Relaxed structures from a DFT study of C on Si's site at the extrinsic stacking fault on (111) in Si (Fd-3m)

They can include metastable forms, forms that only their symmetry keeps from distorting, and reference structures, such as a clean host or a free molecule. Many lattices were held, and may come from another functional. Learned potentials proposed many of the starting structures, and made any amorphous part.

A periodic cell with the fault and a point defect at one site (1 C and 239 Si atoms), relaxed in r2SCAN:
240
Lattice="11.54 -6.6626 0 0 13.3252 0 0 0 31.4439" pbc="T T T"
Si 5.77 -3.321 -0.002
Si 9.626 -3.336 -0.001
Si 9.608 3.326 -0.001
Si 0.009 6.658 -0.001
Si 7.685 6.658 -0.001
Si 1.924 10.004 -0.001
Si 3.847 0.066 0.07
Si 1.98 3.299 0.069
Si 5.714 3.299 0.07
Si 5.757 -3.277 2.348
Si 9.67 -3.346 2.348
Si 7.698 -0.003 2.349
Si 9.564 3.316 2.348
Si 0.04 6.624 2.348
Si 7.654 6.625 2.348
Si 3.847 6.669 2.349
Si 11.534 6.66 2.349
Si 1.937 10.047 2.348
Si 3.846 0.317 2.455
Si 2.198 3.173 2.454
Si 5.495 3.174 2.454
Si 7.694 -4.441 3.123
Si 9.629 -1.117 3.124
Si 1.964 -1.023 3.128
Si 5.729 -1.022 3.128
Si 0.096 2.213 3.127
C 3.847 2.222 3.124
Si 7.597 2.213 3.128
Si 1.979 5.474 3.127
Si 5.715 5.474 3.128
Si 9.605 5.545 3.125
Si 0 8.884 3.123
Si 3.847 8.898 3.124
Si 3.847 2.22 5.136
Si 7.693 -4.441 5.473
Si 1.918 -1.105 5.473
Si 5.775 -1.105 5.473
Si 9.623 -1.114 5.477
Si 0.002 2.214 5.472
Si 7.691 2.214 5.473
Si 9.61 5.549 5.477
Si 1.931 5.553 5.472
Si 5.763 5.554 5.473
Si 0 8.883 5.473
Si 3.846 8.891 5.477
Si 1.97 1.137 6.17
Si 5.724 1.138 6.171
Si 3.847 4.388 6.17
Si 3.847 -2.212 6.254
Si 7.696 -2.221 6.255
Si 9.618 1.109 6.255
Si 0.008 4.437 6.254
Si 7.686 4.438 6.255
Si 11.538 4.442 6.255
Si 1.925 7.775 6.254
Si 5.769 7.775 6.255
Si 9.615 7.772 6.255
Si 9.619 -5.551 8.607
Si 3.846 -2.219 8.608
Si 7.69 -2.22 8.607
Si 1.955 1.128 8.552
Si 5.738 1.128 8.552
Si 9.614 1.112 8.607
Si 0.002 4.44 8.608
Si 3.846 4.404 8.551
Si 7.691 4.441 8.608
Si 1.923 7.77 8.607
Si 5.77 7.77 8.607
Si 0.003 11.105 8.607
Si 9.616 -3.329 9.392
Si 0.022 0.013 9.359
Si 3.847 0.005 9.383
Si 7.671 0.013 9.358
Si 11.538 -0.001 9.392
Si 1.928 3.328 9.383
Si 5.765 3.328 9.383
Si 9.617 3.334 9.392
Si 3.846 6.636 9.358
Si 7.695 6.662 9.392
Si 1.925 9.992 9.392
Si 5.768 9.992 9.392
Si 9.616 -3.33 11.746
Si 0.013 0.007 11.724
Si 3.846 0.004 11.74
Si 7.68 0.007 11.724
Si 11.539 -0.001 11.746
Si 1.926 3.329 11.74
Si 5.767 3.329 11.74
Si 9.617 3.332 11.746
Si 3.846 6.648 11.723
Si 7.694 6.662 11.746
Si 1.924 9.993 11.746
Si 5.769 9.993 11.746
Si 7.693 -4.442 12.535
Si 1.926 -1.109 12.532
Si 5.767 -1.109 12.531
Si 9.607 -1.105 12.524
Si 0.002 2.222 12.532
Si 3.847 2.221 12.537
Si 7.691 2.222 12.531
Si 1.923 5.549 12.531
Si 5.77 5.549 12.531
Si 9.626 5.558 12.524
Si 0 8.883 12.535
Si 3.846 8.872 12.524
Si 7.693 -4.442 14.911
Si 1.924 -1.11 14.909
Si 5.769 -1.11 14.909
Si 9.612 -1.108 14.904
Si 0.001 2.221 14.909
Si 3.847 2.221 14.913
Si 7.692 2.221 14.909
Si 1.924 5.551 14.909
Si 5.77 5.551 14.909
Si 9.621 5.554 14.904
Si 0 8.883 14.911
Si 3.846 8.878 14.904
Si 9.617 -3.33 15.698
Si 0.001 0.001 15.701
Si 3.847 0 15.703
Si 7.692 0 15.701
Si 11.538 -0.002 15.697
Si 1.923 3.331 15.703
Si 5.77 3.331 15.702
Si 9.616 3.333 15.698
Si 3.846 6.661 15.701
Si 7.695 6.661 15.698
Si 1.925 9.993 15.698
Si 5.768 9.993 15.697
Si 5.77 -3.332 18.053
Si 9.617 -3.331 18.053
Si 0.001 0 18.055
Si 3.847 0 18.058
Si 7.693 0 18.055
Si 1.924 3.331 18.058
Si 5.77 3.331 18.057
Si 9.617 3.332 18.053
Si 0 6.662 18.053
Si 3.847 6.662 18.055
Si 7.694 6.662 18.053
Si 1.924 9.993 18.053
Si 9.617 -5.552 18.845
Si 3.847 -2.222 18.846
Si 7.693 -2.221 18.845
Si 1.923 1.11 18.849
Si 5.771 1.11 18.849
Si 9.617 1.111 18.845
Si 0 4.442 18.846
Si 3.847 4.442 18.849
Si 7.694 4.442 18.846
Si 1.923 7.772 18.845
Si 5.77 7.772 18.845
Si 0.001 11.104 18.845
Si 9.617 -5.552 21.223
Si 3.847 -2.221 21.222
Si 7.694 -2.221 21.223
Si 1.922 1.109 21.227
Si 5.772 1.109 21.227
Si 9.617 1.111 21.223
Si 0 4.442 21.222
Si 3.847 4.444 21.227
Si 7.694 4.442 21.222
Si 1.924 7.773 21.223
Si 5.77 7.773 21.223
Si 0.001 11.104 21.223
Si 5.77 -3.332 22.014
Si 9.617 -3.331 22.014
Si 3.847 -0.001 22.015
Si 7.697 -0.001 22.02
Si 1.923 3.332 22.015
Si 5.772 3.332 22.014
Si 9.617 3.332 22.014
Si 0 6.663 22.014
Si 3.847 6.666 22.02
Si 7.694 6.663 22.014
Si 11.538 6.661 22.02
Si 1.924 9.994 22.014
Si 5.771 -3.331 24.37
Si 9.618 -3.331 24.371
Si 3.847 -0.001 24.37
Si 7.699 -0.003 24.38
Si 1.923 3.332 24.37
Si 5.771 3.332 24.37
Si 9.616 3.331 24.371
Si 0.001 6.662 24.37
Si 3.847 6.668 24.38
Si 7.693 6.662 24.371
Si 11.536 6.66 24.381
Si 1.924 9.995 24.371
Si 7.694 -4.441 25.157
Si 1.924 -1.111 25.16
Si 5.77 -1.111 25.16
Si 9.625 -1.115 25.17
Si 0 2.222 25.16
Si 3.847 2.221 25.153
Si 7.694 2.222 25.16
Si 9.61 5.548 25.17
Si 1.923 5.553 25.16
Si 5.771 5.553 25.16
Si 0.001 8.884 25.157
Si 3.848 8.893 25.17
Si 7.694 -4.442 27.514
Si 1.922 -1.109 27.519
Si 5.772 -1.109 27.518
Si 9.634 -1.12 27.534
Si 0 2.219 27.518
Si 3.847 2.221 27.508
Si 7.693 2.219 27.518
Si 9.6 5.543 27.534
Si 1.925 5.554 27.518
Si 5.769 5.553 27.518
Si 0 8.884 27.514
Si 3.847 8.903 27.534
Si 3.848 -2.195 28.336
Si 7.698 -2.221 28.302
Si 1.925 1.111 28.297
Si 5.769 1.111 28.297
Si 9.62 1.108 28.302
Si 0.023 4.43 28.336
Si 3.847 4.441 28.297
Si 7.672 4.429 28.336
Si 11.536 4.441 28.303
Si 1.926 7.778 28.302
Si 5.769 7.777 28.302
Si 9.615 7.77 28.302
Si 3.847 -2.177 30.709
Si 7.7 -2.22 30.658
Si 1.929 1.114 30.651
Si 5.764 1.114 30.651
Si 9.619 1.104 30.658
Si 0.038 4.42 30.709
Si 3.847 4.436 30.651
Si 7.656 4.42 30.709
Si 11.533 4.442 30.658
Si 1.928 7.778 30.658
Si 5.766 7.778 30.658
Si 9.614 7.767 30.658
Si 0.004 0.002 31.439
Si 7.689 0.002 31.439
Si 3.847 6.659 31.438

A periodic cell with the fault and a point defect at one site (1 C and 239 Si atoms), relaxed in r2SCAN:
240
Lattice="11.54 -6.6626 0 0 13.3252 0 0 0 31.4439" pbc="T T T"
Si 0 0 1.995
Si 5.777 -3.335 2.336
Si 9.624 -3.33 2.332
Si 3.845 -0.007 2.332
Si 7.694 0 2.332
Si 1.917 3.333 2.332
Si 5.764 3.328 2.336
Si 9.612 3.337 2.332
Si 0 6.67 2.336
Si 3.847 6.663 2.332
Si 7.696 6.656 2.332
Si 1.929 10 2.332
Si 1.877 -1.083 3.029
Si 0 2.167 3.029
Si 9.664 5.58 3.029
Si 7.701 -4.446 3.114
Si 5.772 -1.112 3.114
Si 9.618 -1.108 3.114
Si 3.84 2.217 3.114
Si 7.692 2.221 3.114
Si 1.923 5.555 3.114
Si 5.769 5.551 3.114
Si 0.001 8.892 3.114
Si 3.849 8.883 3.114
Si 1.893 -1.092 5.41
Si 0.001 2.184 5.41
Si 9.649 5.57 5.41
Si 7.696 -4.443 5.468
Si 5.769 -1.109 5.466
Si 9.617 -1.113 5.466
Si 3.846 2.22 5.468
Si 7.696 2.222 5.466
Si 1.925 5.549 5.466
Si 5.773 5.554 5.466
Si 0.001 8.886 5.468
Si 3.845 8.884 5.466
Si 9.622 -5.555 6.242
Si 3.825 -2.208 6.218
Si 1.919 1.108 6.242
Si 0.001 4.416 6.218
Si 7.717 4.455 6.217
Si 0.001 11.11 6.242
Si 7.692 -2.222 6.253
Si 5.771 1.113 6.253
Si 9.619 1.109 6.253
Si 3.85 4.441 6.253
Si 1.922 7.772 6.253
Si 5.77 7.775 6.253
Si 9.62 -5.554 8.601
Si 3.835 -2.214 8.585
Si 7.693 -2.221 8.608
Si 1.921 1.108 8.602
Si 5.771 1.111 8.608
Si 9.618 1.109 8.608
Si 0.001 4.427 8.585
Si 3.849 4.441 8.608
Si 7.706 4.448 8.585
Si 1.924 7.772 8.608
Si 5.771 7.774 8.608
Si 0.001 11.108 8.602
Si 5.762 -3.326 9.383
Si 9.618 -3.334 9.389
Si 0.001 0 9.395
Si 3.845 0 9.389
Si 7.694 0 9.395
Si 1.924 3.328 9.389
Si 5.78 3.336 9.383
Si 9.62 3.333 9.389
Si 0.001 6.652 9.383
Si 3.848 6.662 9.395
Si 7.697 6.663 9.389
Si 1.922 9.995 9.389
Si 5.766 -3.329 11.743
Si 9.618 -3.333 11.747
Si 3.846 -0.001 11.747
Si 1.923 3.329 11.747
Si 5.775 3.333 11.743
Si 9.618 3.332 11.747
Si 0.001 6.656 11.743
Si 7.695 6.662 11.747
Si 1.923 9.994 11.747
Si 0.001 -0.001 11.751
Si 7.694 -0.001 11.75
Si 3.847 6.662 11.75
Si 7.692 -4.441 12.535
Si 1.924 -1.111 12.541
Si 5.77 -1.11 12.539
Si 9.618 -1.113 12.539
Si 0.001 2.22 12.541
Si 3.85 2.222 12.535
Si 7.695 2.221 12.539
Si 1.924 5.55 12.539
Si 5.772 5.552 12.539
Si 9.618 5.551 12.541
Si 0.001 8.88 12.535
Si 3.846 8.884 12.539
Si 7.693 -4.442 14.915
Si 1.924 -1.111 14.918
Si 5.77 -1.111 14.917
Si 9.618 -1.111 14.917
Si 0.001 2.22 14.918
Si 3.848 2.221 14.915
Si 7.694 2.22 14.917
Si 1.924 5.551 14.916
Si 5.771 5.551 14.917
Si 9.617 5.551 14.918
Si 0.001 8.882 14.915
Si 3.847 8.883 14.917
Si 5.77 -3.332 15.707
Si 9.617 -3.332 15.708
Si 0.001 -0.001 15.708
Si 3.848 -0.001 15.708
Si 7.694 -0.001 15.707
Si 1.924 3.331 15.708
Si 5.771 3.331 15.707
Si 9.617 3.33 15.708
Si 0.001 6.661 15.707
Si 3.847 6.662 15.707
Si 7.694 6.662 15.708
Si 1.924 9.993 15.708
Si 5.77 -3.332 18.062
Si 9.618 -3.331 18.064
Si 0 0 18.063
Si 3.848 -0.001 18.064
Si 7.694 0 18.063
Si 1.923 3.332 18.064
Si 5.77 3.331 18.062
Si 9.616 3.331 18.064
Si 0 6.662 18.062
Si 3.847 6.662 18.063
Si 7.693 6.661 18.064
Si 1.925 9.994 18.064
Si 9.616 -5.552 18.852
Si 3.849 -2.222 18.858
Si 7.693 -2.222 18.853
Si 1.924 1.11 18.852
Si 5.77 1.111 18.853
Si 9.617 1.11 18.853
Si 0 4.443 18.858
Si 3.847 4.441 18.853
Si 7.692 4.44 18.858
Si 1.923 7.772 18.853
Si 5.77 7.773 18.853
Si 0 11.103 18.852
Si 9.615 -5.551 21.228
Si 3.851 -2.223 21.239
Si 7.693 -2.221 21.23
Si 1.924 1.111 21.228
Si 5.769 1.11 21.23
Si 9.616 1.111 21.23
Si -0.001 4.448 21.239
Si 3.846 4.442 21.23
Si 7.688 4.439 21.239
Si 1.923 7.774 21.23
Si 5.77 7.773 21.23
Si 0 11.104 21.228
Si 5.778 -3.336 22.033
Si 9.616 -3.331 22.022
Si 0 0 22.015
Si 3.847 0.001 22.022
Si 7.693 0 22.02
Si 1.924 3.332 22.022
Si 5.761 3.327 22.033
Si 9.617 3.331 22.022
Si 0 6.672 22.033
Si 3.846 6.663 22.02
Si 7.693 6.663 22.022
Si 1.923 9.994 22.022
Si 5.785 -3.34 24.395
Si 9.617 -3.33 24.378
Si -0.001 0.001 24.368
Si 3.845 -0.001 24.378
Si 7.692 0.001 24.375
Si 1.921 3.332 24.378
Si 5.753 3.323 24.395
Si 9.614 3.333 24.378
Si -0.001 6.681 24.395
Si 3.846 6.663 24.375
Si 7.692 6.662 24.378
Si 1.924 9.995 24.378
Si 7.714 -4.453 25.196
Si 1.921 -1.109 25.156
Si 5.771 -1.113 25.162
Si 9.617 -1.106 25.162
Si -0.001 2.22 25.156
Si 3.824 2.209 25.195
Si 7.689 2.221 25.163
Si 5.767 5.55 25.163
Si 1.921 5.556 25.162
Si 9.617 5.554 25.156
Si -0.001 8.909 25.196
Si 3.85 8.883 25.163
Si 1.917 -1.106 27.51
Si 5.771 -1.115 27.518
Si 9.619 -1.105 27.518
Si -0.001 2.215 27.51
Si 7.687 2.223 27.518
Si 5.767 5.547 27.518
Si 1.918 5.557 27.518
Si 9.621 5.556 27.51
Si 3.852 8.885 27.518
Si 7.729 -4.462 27.568
Si 3.809 2.2 27.568
Si -0.001 8.927 27.569
Si 3.842 -2.218 28.298
Si 7.7 -2.225 28.302
Si 5.761 1.107 28.302
Si 9.616 1.121 28.302
Si -0.001 4.438 28.298
Si 3.838 4.438 28.302
Si 7.697 4.445 28.298
Si 1.922 7.783 28.302
Si 5.778 7.77 28.302
Si 9.672 -5.584 28.372
Si 1.867 1.079 28.372
Si 0 11.17 28.372
Si 7.733 -2.258 30.651
Si 3.852 -2.224 30.653
Si 5.717 1.096 30.651
Si 9.63 1.165 30.651
Si 0 4.449 30.652
Si 3.807 4.404 30.651
Si 7.688 4.439 30.653
Si 1.91 7.827 30.651
Si 5.823 7.759 30.651
Si 9.891 -5.71 30.757
Si 1.649 0.953 30.757
Si 0 11.423 30.757
Si 9.672 -3.41 31.43
Si 5.783 -3.338 31.428
C 0.001 0.001 31.427
Si 3.75 -0.008 31.43
Si 7.694 0.001 31.426
Si 1.868 3.253 31.431
Si 5.758 3.325 31.427
Si 9.658 3.42 31.431
Si 0 6.678 31.427
Si 3.847 6.663 31.426
Si 7.79 6.655 31.43
Si 1.882 10.082 31.431
